Relaxed structures from a DFT study of the intrinsic stacking fault on (111) in a random diamond-cubic Si0.833Ge0.167 alloy

They can include metastable forms and reference structures, such as a clean host or a free molecule. Learned potentials proposed many of the starting structures, and made any amorphous part.

The alloy (Ge24Si120), relaxed in r2SCAN:
144
Lattice="11.6209 -6.7093 0 0 13.4187 0 -1.9368 1.1182 19.0166" pbc="T T T"
Si 1.949 -1.097 0.402
Si 5.806 -1.115 0.398
Si 9.65 -1.143 0.406
Si 0.005 2.236 0.399
Si 3.883 2.233 0.405
Si 7.741 2.23 0.394
Si 1.942 5.55 0.43
Si 5.835 5.573 0.379
Ge 9.685 5.598 0.401
Ge 0 8.971 0.406
Si 3.883 8.982 0.364
Si 7.731 8.951 0.407
Si 7.755 -4.433 2.783
Si 1.929 -1.109 2.782
Si 5.789 -1.123 2.779
Si 9.71 -1.131 2.774
Si 0.007 2.231 2.782
Si 3.871 2.222 2.79
Si 7.749 2.261 2.774
Si 1.928 5.574 2.8
Ge 5.789 5.569 2.785
Si 9.718 5.581 2.814
Si -0.012 8.951 2.817
Ge 3.87 8.953 2.775
Si 0.003 6.709 3.55
Si 9.702 -3.353 3.572
Si 5.827 -3.336 3.592
Si 0.009 0.009 3.583
Si 3.862 -0.011 3.573
Ge 7.757 0.001 3.58
Si 1.939 3.341 3.585
Si 5.805 3.317 3.593
Si 9.675 3.355 3.593
Si 3.838 6.697 3.595
Ge 7.775 6.733 3.607
Si 1.911 10.086 3.563
Si 9.686 -3.364 5.938
Si -0.011 0.035 5.943
Si 3.85 -0.013 5.934
Si 1.945 3.344 5.948
Ge 0.001 6.7 5.945
Si 5.826 -3.35 5.952
Si 7.767 -0.016 5.972
Si 9.638 3.346 5.951
Si 5.803 3.376 5.95
Si 3.884 6.705 5.954
Si 7.752 6.72 5.995
Ge 1.967 10.055 5.951
Si 7.763 -2.245 6.72
Si 1.934 1.113 6.73
Ge 5.805 1.113 6.746
Si 0.002 4.433 6.722
Si 3.871 4.476 6.737
Si 7.729 4.483 6.743
Si 5.813 7.832 6.739
Si 9.682 -5.579 6.751
Si 3.911 -2.219 6.751
Si 9.667 1.127 6.753
Si 1.965 7.804 6.759
Ge -0.032 11.198 6.759
Si 3.867 -2.231 9.112
Ge 7.744 -2.242 9.12
Si 1.915 1.092 9.088
Si 5.805 1.091 9.135
Si 9.712 1.122 9.105
Ge 0.015 4.463 9.121
Si 3.886 4.502 9.102
Si 7.741 4.498 9.101
Si 1.945 7.837 9.114
Si 5.806 7.827 9.099
Si 9.682 7.821 9.114
Si -0.009 11.181 9.152
Si 5.78 -1.119 9.928
Si 9.689 -1.087 9.909
Si 0.001 2.193 9.902
Ge 3.859 2.239 9.909
Ge 7.752 2.242 9.919
Si 1.972 5.616 9.908
Si 5.814 5.602 9.899
Si 9.675 5.593 9.884
Si 0.007 8.946 9.908
Si 7.738 8.909 9.908
Si 3.88 8.952 9.867
Si 1.931 12.299 9.899
Si 0.015 2.199 12.25
Si 1.945 -1.1 12.262
Si 5.811 -1.113 12.288
Si 9.681 -1.078 12.257
Si 3.902 2.22 12.303
Si 7.748 2.238 12.317
Si 1.942 5.613 12.265
Si 5.806 5.579 12.268
Ge 9.671 5.594 12.283
Si -0.01 8.945 12.273
Ge 3.871 8.948 12.264
Si 7.71 8.926 12.265
Ge 9.685 -3.357 13.009
Si 0.003 6.71 13.048
Si 1.908 10.092 13.023
Si 5.822 -3.337 13.07
Si 0.023 0.002 13.077
Si 3.88 -0.006 13.08
Si 7.742 0.005 13.067
Si 9.684 3.332 13.085
Ge 1.943 3.354 13.075
Si 5.817 3.354 13.076
Si 3.881 6.682 13.066
Si 7.708 6.717 13.088
Ge 9.714 -3.374 15.446
Si 0.009 0.006 15.438
Si 3.881 0.015 15.443
Si 7.736 0.032 15.425
Si 5.809 3.355 15.437
Si 9.682 3.36 15.443
Si -0.029 6.681 15.403
Si 3.908 6.675 15.421
Si 7.74 6.706 15.449
Ge 1.93 10.11 15.411
Si 5.786 10.051 15.426
Si 1.947 3.355 15.474
Si 3.896 -2.21 16.231
Ge 7.722 -2.221 16.249
Si 1.94 1.118 16.244
Si 5.809 1.133 16.234
Si 9.683 1.117 16.19
Si 3.885 4.461 16.236
Si 7.737 4.467 16.218
Ge 1.935 7.797 16.182
Si 5.807 7.827 16.232
Si 9.689 7.791 16.236
Si -0.028 11.21 16.237
Si 0.031 4.481 16.256
Si 9.712 -5.58 18.61
Si 3.884 -2.219 18.609
Si 1.945 1.124 18.625
Si 5.801 1.114 18.622
Ge 9.681 1.072 18.602
Si 0.011 4.461 18.633
Si 3.877 4.465 18.615
Si 7.715 4.464 18.592
Ge 1.936 7.823 18.63
Si 5.789 7.85 18.613
Si 0.02 11.221 18.608
Si 7.736 -2.25 18.658

The alloy (Ge24Si120), relaxed in r2SCAN:
144
Lattice="11.6209 -6.7093 0 0 13.4187 0 0 -2.2365 19.0172" pbc="T T T"
Si 7.733 -4.482 0.41
Si 1.944 -1.102 0.404
Si 5.811 -1.113 0.403
Si 9.634 -1.13 0.413
Si 0 2.217 0.388
Si 3.888 2.224 0.399
Si 7.74 2.233 0.36
Ge 1.935 5.551 0.431
Si 5.861 5.569 0.376
Si 9.681 5.606 0.394
Ge -0.001 8.984 0.411
Si 3.885 8.994 0.403
Si 7.72 -4.483 2.787
Si 1.943 -1.118 2.785
Si 5.805 -1.131 2.788
Si 9.676 -1.091 2.785
Si 0.033 2.22 2.764
Si 3.87 2.224 2.782
Ge 7.72 2.218 2.774
Si 1.922 5.587 2.833
Ge 5.816 5.586 2.783
Si 9.697 5.635 2.773
Si 0.034 8.941 2.82
Si 3.864 8.96 2.782
Si 5.796 -3.363 3.577
Ge 9.695 -3.359 3.573
Si 0.018 0.004 3.573
Si 3.876 -0.007 3.579
Si 7.735 -0.032 3.595
Si 11.609 0.001 3.592
Si 1.944 3.346 3.556
Si 5.775 3.336 3.605
Ge 9.707 3.381 3.6
Si 3.852 6.728 3.553
Si 7.769 6.724 3.595
Si 1.946 10.077 3.586
Si 5.786 -3.364 5.935
Si 0.001 -0.007 5.939
Si 3.882 -0.006 5.945
Ge 1.939 3.34 5.95
Ge 3.905 6.7 5.944
Si 1.926 10.102 5.945
Si 9.706 -3.373 5.967
Si 7.736 0.026 5.952
Si 11.574 -0.008 5.951
Si 5.819 3.347 5.962
Si 9.685 3.367 5.99
Si 7.765 6.714 5.955
Si 9.699 -5.599 6.723
Si 3.87 -2.236 6.73
Ge 7.744 -2.239 6.742
Si 1.938 1.076 6.727
Si 5.804 1.122 6.745
Si 9.665 1.131 6.741
Si 7.748 4.478 6.741
Si 11.616 4.487 6.748
Si 5.848 7.847 6.748
Si 11.605 -2.227 6.751
Si 3.9 4.452 6.76
Ge 1.906 7.844 6.754
Ge 9.681 -5.596 9.122
Si 3.851 -2.259 9.089
Si 7.743 -2.264 9.132
Ge 1.952 1.107 9.125
Si 5.821 1.146 9.107
Si 9.677 1.144 9.099
Si 0.029 4.476 9.104
Si 3.881 4.484 9.116
Si 7.742 4.473 9.101
Si 11.617 4.468 9.112
Si 1.929 7.826 9.148
Si 5.804 7.834 9.109
Si 7.716 -4.474 9.926
Si 1.936 -1.164 9.904
Ge 5.799 -1.118 9.911
Ge 9.69 -1.113 9.918
Si 7.751 2.247 9.898
Si 11.614 2.237 9.879
Si 0.007 2.268 9.912
Si 3.908 2.261 9.911
Si 1.944 5.591 9.909
Si 5.817 5.598 9.867
Si 9.675 5.553 9.909
Si 3.868 8.944 9.895
Si 7.748 -4.47 12.285
Si 1.95 -1.158 12.252
Si 5.843 -1.137 12.305
Si 9.687 -1.118 12.316
Si 7.743 2.223 12.266
Ge 11.609 2.238 12.278
Si 0 2.275 12.26
Si 3.879 2.257 12.269
Si 1.928 5.59 12.276
Ge 5.809 5.593 12.264
Si 9.646 5.571 12.265
Si 3.882 8.964 12.258
Ge 11.619 -6.714 13.013
Si 3.846 6.739 13.022
Si 5.817 -3.364 13.078
Si 9.678 -3.352 13.063
Ge 3.88 -0.004 13.072
Si 7.757 0 13.078
Si 5.819 3.328 13.064
Si 1.941 3.357 13.056
Si 9.646 3.361 13.081
Si 0 6.689 13.085
Si 7.759 6.727 13.074
Si 1.959 10.064 13.078
Si 5.816 -3.345 15.442
Si 9.669 -3.324 15.418
Si 7.749 0.004 15.44
Si 11.618 0.011 15.443
Si 1.909 3.329 15.414
Si 5.847 3.324 15.419
Si 9.679 3.35 15.439
Si 7.723 6.697 15.431
Ge 3.868 6.757 15.409
Si 1.945 10.068 15.44
Ge 0.026 -0.023 15.451
Si 3.883 -0.003 15.469
Si 3.878 -2.239 16.245
Si 7.744 -2.224 16.222
Si 11.612 -2.234 16.181
Si 1.967 1.121 16.249
Si 5.82 1.108 16.228
Si 9.676 1.12 16.229
Ge 3.878 4.449 16.186
Si 7.751 4.47 16.227
Si 1.912 7.853 16.24
Si 5.831 7.852 16.241
Si 0.002 11.139 16.238
Ge 9.657 -5.573 16.259
Ge 11.581 -2.256 18.587
Si 3.881 -2.24 18.626
Si 7.732 -2.237 18.605
Si 1.945 1.069 18.62
Si 5.81 1.11 18.604
Si 9.653 1.148 18.61
Ge 3.911 4.489 18.633
Si 7.76 4.481 18.608
Si 5.824 7.844 18.622
Si 1.962 7.863 18.613
Si 0.001 11.167 18.616
Si 9.67 -5.6 18.672

The alloy (Ge24Si120), relaxed in r2SCAN:
144
Lattice="11.6209 -6.7093 0 0 13.4187 0 1.9368 1.1182 19.0169" pbc="T T T"
Si 11.614 -4.465 0.395
Si 5.821 -1.104 0.396
Si 9.646 -1.13 0.416
Si 3.888 2.239 0.4
Si 7.757 2.231 0.403
Si 11.606 2.266 0.403
Si 1.934 5.545 0.42
Si 5.859 5.561 0.416
Si 9.671 5.595 0.359
Si 7.747 8.938 0.369
Ge 3.873 8.978 0.404
Ge 1.936 12.317 0.408
Si 11.634 -4.431 2.775
Si 5.803 -1.111 2.779
Si 9.656 -1.123 2.79
Si 3.882 2.234 2.783
Si 7.744 2.22 2.788
Si 11.62 2.268 2.778
Si 1.966 5.572 2.783
Si 5.814 5.574 2.792
Ge 9.654 5.574 2.773
Ge 7.739 8.942 2.781
Si 3.862 8.953 2.816
Si 1.971 12.294 2.818
Si 3.883 6.708 3.543
Si 9.701 -3.341 3.588
Si 3.885 0.01 3.584
Si 7.731 -0.01 3.579
Ge 11.63 0.002 3.574
Si 5.815 3.343 3.583
Si 9.674 3.322 3.59
Si 1.957 3.353 3.579
Si 7.713 6.694 3.609
Ge 11.644 6.734 3.599
Si 1.929 10.067 3.594
Si 5.785 10.085 3.564
Si 3.864 0.036 5.944
Si 7.72 -0.012 5.937
Si 1.938 3.343 5.942
Si 5.819 3.345 5.947
Si 9.674 3.38 5.948
Ge 3.877 6.7 5.94
Si 9.699 -3.352 5.95
Si 11.64 -0.016 5.967
Si 7.757 6.703 5.964
Si 11.623 6.72 5.99
Si 1.892 10.056 5.952
Ge 5.841 10.055 5.952
Si 11.634 -2.245 6.718
Si 5.805 1.115 6.734
Ge 9.677 1.114 6.742
Si 3.875 4.433 6.721
Si 7.741 4.475 6.742
Si 11.601 4.483 6.74
Si 1.92 7.835 6.748
Si 9.685 7.832 6.742
Si 7.784 -2.219 6.752
Si 1.932 1.128 6.75
Si 5.837 7.805 6.762
Ge 3.841 11.198 6.759
Si 7.741 -2.231 9.114
Ge 11.617 -2.242 9.119
Si 1.934 1.111 9.114
Si 5.787 1.093 9.092
Si 9.677 1.091 9.13
Ge 3.888 4.463 9.12
Si 7.758 4.501 9.105
Si 11.614 4.499 9.098
Si 1.965 7.83 9.102
Si 5.817 7.838 9.117
Si 9.679 7.827 9.101
Si 3.865 11.181 9.153
Si 11.613 -4.51 9.908
Si 5.805 -1.12 9.902
Si 9.655 -1.118 9.927
Si 3.875 2.193 9.904
Ge 7.735 2.239 9.91
Ge 11.626 2.242 9.913
Si 1.943 5.623 9.908
Si 5.844 5.616 9.909
Si 9.689 5.602 9.897
Si 3.881 8.945 9.909
Si 7.754 8.952 9.869
Si 1.929 12.301 9.883
Si 11.585 -4.493 12.264
Si 5.819 -1.101 12.267
Si 9.688 -1.113 12.287
Si 3.89 2.199 12.252
Si 7.779 2.221 12.304
Si 11.622 2.238 12.311
Si 1.937 5.632 12.256
Si 5.815 5.614 12.266
Si 9.681 5.579 12.265
Si 3.865 8.945 12.274
Ge 7.746 8.948 12.267
Ge 1.926 12.302 12.282
Ge 1.938 3.352 13.008
Si 5.782 10.09 13.029
Si 9.697 -3.337 13.071
Si 3.896 0.002 13.083
Si 7.757 -0.006 13.077
Si 11.618 0.007 13.065
Ge 5.819 3.355 13.075
Si 9.693 3.355 13.077
Si 3.876 6.712 13.054
Si 7.755 6.68 13.062
Si 11.583 6.715 13.084
Si 1.934 10.04 13.079
Si 9.659 -3.367 15.427
Si 3.879 0.006 15.447
Si 7.757 0.015 15.438
Si 11.612 0.037 15.423
Ge 1.965 3.336 15.444
Si 9.685 3.358 15.44
Si 3.844 6.684 15.412
Si 7.782 6.671 15.415
Si 11.614 6.702 15.443
Si 1.931 10.067 15.435
Ge 5.802 10.107 15.419
Si 5.824 3.357 15.474
Si 7.768 -2.208 16.23
Ge 11.596 -2.215 16.244
Si 1.934 1.084 16.239
Si 5.817 1.12 16.237
Si 9.684 1.135 16.229
Si 7.763 4.462 16.244
Si 11.614 4.467 16.225
Si 1.934 7.831 16.201
Ge 5.815 7.792 16.19
Si 9.679 7.821 16.221
Si 3.837 11.202 16.233
Si 3.903 4.479 16.251
Si 7.778 -2.208 18.605
Si 1.907 1.136 18.615
Si 5.84 1.134 18.612
Si 9.684 1.125 18.615
Si 3.878 4.454 18.626
Si 7.765 4.463 18.626
Si 11.612 4.478 18.607
Ge 1.928 7.82 18.622
Ge 5.826 7.781 18.639
Si 9.681 7.827 18.599
Si 3.838 11.186 18.601
Si 11.613 -2.232 18.652

The alloy (Ge24Si120), relaxed in r2SCAN:
144
Lattice="11.6209 -6.7093 0 0 13.4187 0 0 -2.2365 19.017" pbc="T T T"
Si 7.734 4.478 0.338
Si 5.861 7.849 0.349
Si 9.685 -5.598 0.376
Si 3.889 -2.227 0.378
Si 7.74 -2.224 0.397
Si 1.94 1.114 0.371
Si 5.807 1.116 0.379
Si 9.636 1.123 0.381
Si 0.002 4.441 0.389
Si 3.885 4.427 0.396
Ge 11.615 4.483 0.382
Ge 1.935 7.858 0.406
Si 9.697 -5.625 2.756
Si 3.869 -2.225 2.762
Si 7.717 -2.21 2.775
Si 1.939 1.115 2.756
Si 5.802 1.119 2.764
Si 9.681 1.081 2.756
Si 0.029 4.482 2.757
Si 3.866 4.457 2.766
Ge 7.72 4.479 2.752
Si 1.926 7.837 2.817
Ge 5.817 7.846 2.757
Si 0.037 11.191 2.791
Si 1.938 3.346 3.532
Si 3.857 6.69 3.537
Ge 9.688 -3.355 3.56
Si 5.795 -3.315 3.572
Si 0.014 -0.002 3.565
Si 3.871 0.003 3.558
Si 7.736 0.014 3.568
Si 11.615 -0.01 3.564
Si 5.776 3.338 3.579
Ge 9.714 3.332 3.585
Si 7.769 6.724 3.585
Si 1.954 10.073 3.579
Si 5.784 -3.358 5.943
Si 0 -0.007 5.946
Si 3.88 -0.004 5.944
Si 7.737 0.033 5.948
Si 11.574 -0.011 5.944
Ge 1.939 3.345 5.945
Ge 3.907 6.69 5.945
Si 9.702 -3.372 5.971
Si 5.821 3.348 5.958
Si 9.688 3.357 5.993
Si 7.765 6.711 5.959
Si 1.928 10.102 5.953
Si 9.698 -5.598 6.73
Si 3.868 -2.233 6.742
Ge 7.742 -2.233 6.75
Si 1.937 1.08 6.73
Si 5.804 1.123 6.748
Si 7.751 4.474 6.744
Si 11.603 -2.227 6.754
Si 9.667 1.126 6.75
Si 3.902 4.446 6.768
Si 11.614 4.484 6.755
Ge 1.906 7.839 6.758
Si 5.847 7.846 6.75
Ge 9.68 -5.596 9.129
Si 3.85 -2.257 9.099
Si 7.743 -2.259 9.139
Ge 1.952 1.11 9.129
Si 5.821 1.148 9.11
Si 9.679 1.141 9.107
Si 0.028 4.477 9.108
Si 3.882 4.481 9.122
Si 7.744 4.471 9.104
Si 11.616 4.467 9.118
Si 5.802 7.834 9.112
Si 1.93 7.824 9.153
Si 7.715 -4.471 9.929
Si 1.934 -1.161 9.91
Ge 5.797 -1.114 9.917
Ge 9.691 -1.113 9.926
Si 7.753 2.247 9.902
Si 11.615 2.237 9.885
Si 0.005 2.27 9.915
Si 3.908 2.261 9.918
Si 1.945 5.59 9.913
Si 5.818 5.598 9.87
Si 9.675 5.554 9.915
Si 3.867 8.946 9.901
Si 7.748 -4.467 12.289
Si 11.62 -4.431 12.263
Si 1.949 -1.155 12.257
Si 5.841 -1.134 12.311
Si 9.687 -1.117 12.324
Si 7.744 2.223 12.27
Ge 11.611 2.238 12.283
Si 3.879 2.258 12.274
Si 1.929 5.59 12.279
Ge 5.81 5.594 12.268
Si 9.647 5.571 12.272
Si 3.881 8.964 12.265
Ge 11.619 -6.711 13.019
Si 3.847 6.736 13.03
Si 5.817 -3.362 13.082
Si 9.677 -3.351 13.07
Ge 3.878 -0.003 13.081
Si 7.755 -0.001 13.084
Si 5.82 3.326 13.068
Si 1.94 3.357 13.058
Si 9.648 3.358 13.088
Si 0.001 6.687 13.089
Si 7.759 6.728 13.076
Si 1.959 10.066 13.084
Si 5.815 -3.342 15.445
Si 9.669 -3.324 15.428
Si 7.746 0.001 15.446
Si 11.619 0.006 15.446
Si 1.909 3.328 15.415
Si 5.847 3.318 15.422
Si 9.68 3.344 15.448
Si 7.724 6.698 15.433
Ge 3.87 6.752 15.419
Si 1.944 10.068 15.447
Ge 0.024 -0.017 15.457
Si 3.881 -0.003 15.479
Si 3.877 -2.239 16.245
Si 7.742 -2.222 16.231
Si 11.615 -2.234 16.188
Si 5.819 1.105 16.236
Si 9.677 1.11 16.23
Ge 3.878 4.44 16.187
Si 7.751 4.469 16.221
Si 1.913 7.85 16.237
Si 5.832 7.855 16.236
Si 0.001 11.147 16.236
Ge 9.656 -5.571 16.261
Si 1.965 1.125 16.255
Ge 11.582 -2.253 18.581
Si 3.878 -2.234 18.607
Si 7.728 -2.24 18.598
Si 1.943 1.113 18.613
Si 5.812 1.103 18.596
Si 9.655 1.106 18.592
Ge 3.914 4.447 18.618
Si 7.764 4.474 18.58
Si 5.824 7.841 18.596
Si 1.963 7.862 18.587
Si 0.001 11.212 18.59
Si 9.67 -5.593 18.657

The alloy (Ge24Si120), relaxed in r2SCAN:
144
Lattice="11.6209 -6.7093 0 0 13.4187 0 1.9368 1.1182 19.0169" pbc="T T T"
Si 7.737 4.477 0.342
Si 5.86 7.845 0.345
Si 11.619 -2.278 0.397
Si 7.748 -2.224 0.387
Si 1.943 1.118 0.368
Si 5.807 1.115 0.378
Si 9.632 1.131 0.387
Si 3.882 4.425 0.403
Ge 11.61 4.476 0.385
Si 9.679 7.828 0.379
Ge 1.942 7.859 0.39
Si 3.887 11.193 0.38
Si 1.962 1.126 2.748
Si 11.621 -2.278 2.768
Si 7.749 -2.217 2.764
Si 5.803 1.117 2.762
Si 9.653 1.126 2.767
Si 11.628 4.436 2.795
Si 3.866 4.457 2.777
Ge 7.75 4.475 2.76
Si 1.957 7.844 2.791
Ge 5.82 7.842 2.752
Si 9.666 7.841 2.76
Si 3.869 11.196 2.767
Si 3.864 6.694 3.536
Si 5.813 10.105 3.54
Si 9.672 -3.353 3.563
Si 3.874 0.007 3.556
Si 7.733 0.008 3.562
Ge 11.618 -0.01 3.564
Si 1.937 3.34 3.566
Si 5.79 3.338 3.576
Si 9.7 3.337 3.582
Si 7.769 6.728 3.587
Ge 11.626 6.709 3.572
Si 1.951 10.064 3.579
Si 9.693 -3.354 5.947
Si 3.859 0.036 5.937
Si 7.722 -0.008 5.938
Si 1.935 3.342 5.946
Ge 3.878 6.698 5.947
Ge 5.842 10.058 5.947
Si 11.636 -0.018 5.974
Si 5.817 3.345 5.955
Si 9.678 3.381 5.956
Si 7.767 6.708 5.962
Si 11.623 6.718 5.986
Si 1.9 10.059 5.954
Si 11.63 -2.248 6.724
Si 5.802 1.114 6.736
Si 3.872 4.432 6.731
Si 7.743 4.479 6.745
Si 11.607 4.484 6.747
Si 7.784 -2.217 6.756
Si 1.93 1.126 6.754
Ge 9.677 1.116 6.755
Si 1.92 7.836 6.754
Si 5.842 7.806 6.76
Si 9.691 7.834 6.751
Ge 3.845 11.201 6.767
Si 7.74 -2.23 9.117
Ge 11.614 -2.244 9.125
Si 1.933 1.109 9.118
Si 5.784 1.092 9.094
Si 9.677 1.092 9.142
Ge 3.887 4.463 9.129
Si 7.758 4.503 9.108
Si 11.617 4.499 9.104
Si 1.964 7.831 9.107
Si 5.819 7.838 9.117
Si 9.682 7.828 9.109
Si 3.868 11.181 9.159
Si 11.613 -4.511 9.917
Si 5.805 -1.12 9.907
Si 9.652 -1.119 9.933
Si 3.871 2.191 9.908
Ge 7.73 2.239 9.914
Ge 11.626 2.242 9.923
Si 1.939 5.622 9.913
Si 5.843 5.616 9.913
Si 9.689 5.601 9.901
Si 3.881 8.944 9.911
Si 7.754 8.951 9.871
Si 1.93 12.3 9.889
Si 11.585 -4.493 12.274
Si 5.818 -1.101 12.271
Si 9.685 -1.114 12.291
Si 3.887 2.199 12.256
Si 7.775 2.22 12.308
Si 11.623 2.238 12.321
Si 1.934 5.631 12.261
Si 5.815 5.613 12.271
Si 9.682 5.578 12.269
Si 3.866 8.945 12.277
Ge 7.746 8.947 12.269
Ge 1.927 12.301 12.287
Ge 1.938 3.353 13.019
Si 5.784 10.091 13.032
Si 9.696 -3.337 13.076
Si 3.896 0.004 13.086
Si 7.755 -0.006 13.084
Si 11.615 0.006 13.069
Ge 5.815 3.354 13.08
Si 9.691 3.354 13.08
Si 3.875 6.713 13.056
Si 7.758 6.68 13.066
Si 11.586 6.714 13.089
Si 1.938 10.04 13.09
Si 9.661 -3.365 15.433
Si 3.88 0.008 15.449
Si 7.754 0.014 15.446
Si 11.607 0.034 15.426
Si 9.682 3.358 15.443
Si 3.844 6.686 15.414
Si 7.787 6.673 15.419
Si 11.619 6.702 15.449
Si 1.936 10.069 15.448
Ge 5.808 10.107 15.421
Ge 1.964 3.337 15.457
Si 5.819 3.355 15.48
Si 7.77 -2.208 16.238
Si 1.936 1.083 16.246
Si 5.815 1.117 16.244
Si 9.68 1.134 16.23
Si 7.756 4.462 16.239
Si 11.612 4.465 16.223
Si 1.929 7.829 16.197
Ge 5.816 7.792 16.183
Si 9.688 7.823 16.221
Si 3.849 11.207 16.235
Ge 11.595 -2.215 16.251
Si 3.903 4.483 16.254
Si 7.761 -2.222 18.599
Si 11.608 -2.239 18.642
Si 1.934 1.147 18.604
Si 5.815 1.121 18.605
Si 9.667 1.117 18.598
Si 3.879 4.469 18.611
Si 7.749 4.459 18.602
Si 11.589 4.461 18.582
Ge 1.895 7.807 18.595
Ge 5.853 7.797 18.612
Si 9.701 7.827 18.581
Si 3.899 11.219 18.583

The alloy (Ge24Si120), relaxed in r2SCAN:
144
Lattice="11.6209 -6.7093 0 0 13.4187 0 -1.9368 1.1182 19.017" pbc="T T T"
Si 7.737 4.471 0.336
Si 9.689 -5.59 0.374
Si 3.893 -2.225 0.371
Si 7.745 -2.233 0.39
Si 1.939 1.118 0.375
Si 5.803 1.116 0.381
Si 9.641 1.132 0.373
Si -0.001 4.436 0.399
Si 3.881 4.43 0.408
Si 5.853 7.848 0.352
Ge 1.942 7.855 0.393
Ge -0.012 11.193 0.392
Si 9.713 1.127 2.745
Ge 7.75 4.431 2.748
Si 9.726 -5.576 2.752
Si 7.747 -2.258 2.765
Si 3.872 -2.225 2.753
Si 1.933 1.119 2.76
Si 5.774 1.123 2.764
Si 0.006 4.469 2.773
Si 3.858 4.464 2.782
Si 1.932 7.832 2.797
Ge 5.782 7.853 2.759
Si 0.007 11.185 2.809
Si 0.002 6.706 3.529
Si 1.951 10.067 3.545
Si 9.692 -3.355 3.558
Si 5.799 -3.313 3.577
Si 0.011 0.007 3.567
Si 3.854 -0.002 3.552
Ge 7.753 0.008 3.565
Si 1.931 3.344 3.57
Si 5.775 3.34 3.577
Si 9.715 3.33 3.578
Si 3.843 6.693 3.577
Ge 7.781 6.726 3.59
Si 9.681 -3.365 5.941
Si -0.013 0.038 5.945
Si 3.847 -0.011 5.932
Ge -0.001 6.701 5.943
Si 5.82 -3.347 5.955
Si 7.766 -0.014 5.974
Si 1.943 3.346 5.952
Si 9.644 3.341 5.951
Si 5.799 3.38 5.953
Si 3.886 6.701 5.956
Si 7.754 6.717 5.994
Ge 1.975 10.054 5.953
Si 7.759 -2.244 6.725
Si 1.931 1.114 6.737
Si -0.002 4.434 6.727
Si 3.867 4.477 6.749
Si 7.731 4.48 6.743
Si 5.814 7.833 6.741
Si 9.679 -5.579 6.757
Si 3.911 -2.215 6.762
Ge 5.802 1.116 6.751
Si 9.666 1.127 6.761
Si 1.966 7.802 6.764
Ge -0.029 11.198 6.763
Si 3.867 -2.229 9.121
Ge 7.742 -2.242 9.125
Si 1.914 1.093 9.095
Si 5.804 1.092 9.14
Si 9.712 1.121 9.112
Ge 0.014 4.464 9.126
Si 3.885 4.502 9.111
Si 7.743 4.496 9.101
Si 1.946 7.836 9.119
Si 5.807 7.827 9.102
Si 9.682 7.821 9.119
Si -0.006 11.18 9.157
Si 5.78 -1.118 9.934
Si 9.689 -1.088 9.915
Si 0.001 2.192 9.907
Ge 3.86 2.239 9.917
Ge 7.753 2.241 9.923
Si 1.971 5.615 9.915
Si 5.818 5.601 9.9
Si 9.678 5.591 9.885
Si 0.01 8.944 9.912
Si 7.739 8.908 9.913
Si 3.882 8.951 9.871
Si 1.932 12.299 9.907
Si 1.945 -1.101 12.27
Si 5.812 -1.114 12.293
Si 9.682 -1.078 12.263
Si 0.014 2.199 12.255
Si 3.903 2.22 12.311
Si 7.748 2.238 12.322
Si 1.943 5.613 12.272
Si 5.809 5.577 12.268
Ge 9.674 5.592 12.284
Si -0.007 8.944 12.278
Ge 3.873 8.947 12.27
Si 7.711 8.926 12.27
Ge 9.684 -3.357 13.017
Si 1.909 10.091 13.032
Si 5.823 -3.337 13.077
Si 0.021 0.003 13.084
Si 3.88 -0.006 13.085
Si 7.74 0.006 13.07
Si 9.685 3.332 13.087
Ge 1.941 3.354 13.081
Si 5.817 3.355 13.084
Si 0.002 6.712 13.055
Si 3.884 6.68 13.067
Si 7.71 6.716 13.088
Si 0.006 0.006 15.447
Si 3.878 0.015 15.448
Si 7.731 0.035 15.426
Si 5.807 3.357 15.448
Si 9.683 3.36 15.445
Si -0.029 6.684 15.412
Si 3.913 6.674 15.421
Si 7.742 6.704 15.448
Ge 1.931 10.107 15.421
Si 5.788 10.052 15.434
Ge 9.711 -3.372 15.456
Si 1.943 3.355 15.48
Si 3.896 -2.209 16.233
Si 1.938 1.118 16.244
Si 5.805 1.133 16.237
Si 9.678 1.119 16.189
Si 3.88 4.462 16.24
Si 7.741 4.467 16.22
Ge 1.943 7.792 16.182
Si 5.814 7.825 16.23
Si 9.684 7.792 16.238
Si -0.027 11.207 16.239
Ge 7.722 -2.215 16.251
Si 0.028 4.483 16.257
Si 9.685 -5.562 18.593
Si 3.888 -2.225 18.592
Si 7.737 -2.238 18.643
Si 1.938 1.123 18.606
Si 5.793 1.114 18.608
Ge 9.647 1.097 18.583
Si 0.005 4.47 18.617
Si 3.871 4.459 18.601
Si 7.72 4.464 18.577
Ge 1.979 7.797 18.61
Si 5.827 7.829 18.594
Si 0.024 11.219 18.59
